Relaxed surfaces of NiPd2Ca2 (Cmce)

Miller indices refer to the conventional cell with roughly a = 5.5 Å, b = 9.6 Å, c = 7.8 Å. A slab's termination, or an adsorbate's site, needn't be the most stable one. Unless it was free, the lattice is the bulk crystal's, which may come from another functional.

A (010) slab (12 Ca, 6 Ni and 12 Pd atoms), relaxed in r2SCAN:
30
Lattice="5.5046 0 0 0 7.6192 0 0 0 27.649" pbc="T T F"
Ca 2.752 4.351 7.576
Ca 0 7.077 7.576
Pd 1.376 1.905 8.212
Pd 4.128 1.905 8.212
Ni 2.752 0.088 9.224
Ni 0 3.721 9.224
Pd 1.376 5.714 9.785
Pd 4.128 5.714 9.785
Ca 0 0.785 10.613
Ca 2.752 3.025 10.613
Ca 0 4.538 12.254
Ca 2.752 6.891 12.254
Pd 1.376 1.905 13.01
Pd 4.128 1.905 13.01
Ni 0 0 13.825
Ni 2.752 3.81 13.825
Pd 1.376 5.714 14.639
Pd 4.128 5.714 14.639
Ca 2.752 0.729 15.395
Ca 0 3.081 15.395
Ca 2.752 4.594 17.036
Ca 0 6.834 17.036
Pd 1.376 1.905 17.864
Pd 4.128 1.905 17.864
Ni 0 3.898 18.425
Ni 2.752 7.531 18.425
Pd 1.376 5.714 19.437
Pd 4.128 5.714 19.437
Ca 0 0.542 20.073
Ca 2.752 3.268 20.073

A (021) slab (24 Ca, 12 Ni and 24 Pd atoms), relaxed in r2SCAN:
60
Lattice="9.4089 0 0 -3.2204 10.5276 0 0 0 27.1774" pbc="T T F"
Ca 4.473 4.13 8.006
Ca 2.899 9.599 7.999
Ca 0.367 3.057 8.442
Ca -1.202 8.206 8.415
Ni 1.172 0.374 8.516
Pd 7.927 0.975 9.23
Pd 5.531 8.907 9.206
Pd 6.973 3.563 9.328
Pd 6.214 6.182 9.294
Pd 2.905 2.265 9.603
Pd 0.453 10.253 9.591
Ni 5.43 1.595 9.678
Pd 2.28 5.038 9.722
Ni 3.898 7.001 9.703
Pd 1.471 7.646 9.722
Ca -0.622 5.577 10.71
Ca 0.883 0.257 10.948
Ca 3.228 9.622 11.213
Ca 4.796 4.342 11.268
Ni 1.68 3.383 11.518
Ni 0.033 8.657 11.512
Ca 7.695 2.388 11.893
Ca 6.105 7.582 11.879
Ca 3.8 1.143 12.366
Ca 2.194 6.445 12.42
Pd 0.937 1.757 13.348
Pd 0.138 4.359 13.266
Pd -0.664 6.996 13.28
Pd -1.455 9.597 13.365
Ni 7.148 5.065 13.589
Ni 5.538 10.329 13.589
Pd 6.342 0.532 13.812
Pd 3.949 8.373 13.829
Pd 5.551 3.134 13.898
Pd 4.749 5.771 13.912
Ca 2.692 3.684 14.757
Ca 1.086 8.987 14.811
Ca 8.19 2.547 15.298
Ca 6.601 7.741 15.284
Ni 4.854 1.472 15.666
Ni 3.207 6.746 15.659
Ca 0.091 5.788 15.909
Ca 1.659 0.507 15.965
Ca 4.003 9.873 16.229
Ca 5.508 4.552 16.468
Pd 3.416 2.483 17.455
Ni 0.989 3.128 17.474
Pd 2.607 5.091 17.456
Ni -0.543 8.535 17.5
Pd 1.982 7.865 17.574
Pd 1.213 10.404 17.586
Pd 7.323 6.566 17.849
Pd 8.082 3.948 17.884
Pd 6.369 9.155 17.948
Pd 8.765 1.222 17.972
Ca 4.519 7.073 18.735
Ni 3.715 9.756 18.661
Ca 6.088 1.923 18.763
Ca 1.988 0.53 19.178
Ca 0.413 5.999 19.171

A (041) slab (20 Ca, 10 Ni and 20 Pd atoms), relaxed in r2SCAN with the first 19 atoms held:
50
Lattice="5.5046 0 0 2.7523 15.9721 0 0 0 27.513" pbc="T T F"
Ca 2.752 11.302 11.569
Pd 4.128 8.58 11.732
Pd 6.881 8.58 11.732
Ca 2.752 15.454 12.076
Ni 5.505 2.868 12.615
Ca 5.505 6.253 13.155
Pd 4.128 13.128 13.498
Pd 6.881 13.128 13.498
Ca 5.505 10.405 13.661
Ni 5.505 15.205 13.757
Ca 2.752 4.033 13.852
Pd 1.376 1.311 14.015
Pd 4.128 1.311 14.015
Ca 2.752 8.185 14.358
Ni 2.752 11.571 14.898
Ca 2.752 14.956 15.437
Pd 1.376 5.858 15.781
Pd 4.128 5.858 15.781
Ca 5.505 3.136 15.944
Ca 5.505 14.034 7.678
Ni 2.752 1.711 8.681
Pd 4.136 11.724 8.95
Pd 6.874 11.724 8.95
Ca 2.752 9.16 9.128
Ca 5.505 2.515 9.294
Pd 4.115 15.792 9.431
Pd 6.894 15.792 9.431
Ni 2.752 13.717 9.484
Ca 5.505 6.631 9.93
Ni 5.505 10.207 10.405
Ca 5.505 13.493 10.931
Pd 1.395 4.388 11.158
Pd 4.11 4.388 11.158
Ca 2.752 1.666 11.409
Ni 2.752 6.487 11.529
Ni 5.505 7.95 16.031
Ca 5.505 12.786 16.075
Pd 4.144 10.053 16.354
Pd 6.865 10.053 16.354
Ca 2.752 0.908 16.569
Ni 2.752 4.26 17.141
Ca 2.752 7.795 17.597
Pd 4.137 14.544 18.04
Pd 6.872 14.544 18.04
Ni 5.505 0.651 18.054
Ca 2.752 11.957 18.155
Ca 5.505 5.251 18.402
Pd 1.38 2.675 18.524
Pd 4.124 2.675 18.524
Ca 2.752 0.428 19.81

A (131) slab (16 Ca, 8 Ni and 16 Pd atoms), relaxed in r2SCAN:
40
Lattice="9.3996 0 0 4.5642 8.2278 0 0 0 24.2188" pbc="T T F"
Pd 8.401 6.804 7.68
Pd 5.313 3.998 7.774
Ca 8.923 0.123 7.935
Ca 2.444 3.365 7.923
Ca 8.17 4.027 8.412
Ca 5.229 1.11 8.507
Ni 10.556 6.039 8.562
Ni 6.129 6.242 8.604
Pd 2.255 0.428 8.809
Pd 3.654 5.794 8.948
Pd 9.98 2.22 9.953
Pd 11.502 7.632 10.192
Ca 8.509 6.85 10.542
Ni 7.632 1.729 10.634
Ca 5.421 4.054 10.63
Ni 2.939 1.768 10.775
Ca 5.052 7.589 11.047
Ca 11.303 4.74 11.139
Pd 8.396 3.984 11.408
Pd 5.296 1.214 11.471
Pd 6.784 5.801 12.748
Pd 3.685 3.03 12.811
Ca 10.178 2.274 13.08
Ca 11.593 7.653 13.172
Ni 9.141 5.247 13.444
Ca 6.66 2.961 13.589
Ni 4.449 5.285 13.585
Ca 3.572 0.164 13.676
Pd 5.142 7.61 14.026
Pd 11.501 4.794 14.266
Pd 8.427 1.22 15.271
Pd 9.826 6.586 15.41
Ni 5.952 0.772 15.615
Ni 1.525 0.976 15.657
Ca 6.852 5.904 15.712
Ca 3.91 2.988 15.807
Ca 9.637 3.649 16.296
Ca 12.558 6.891 16.283
Pd 6.767 3.016 16.445
Pd 3.679 0.211 16.539
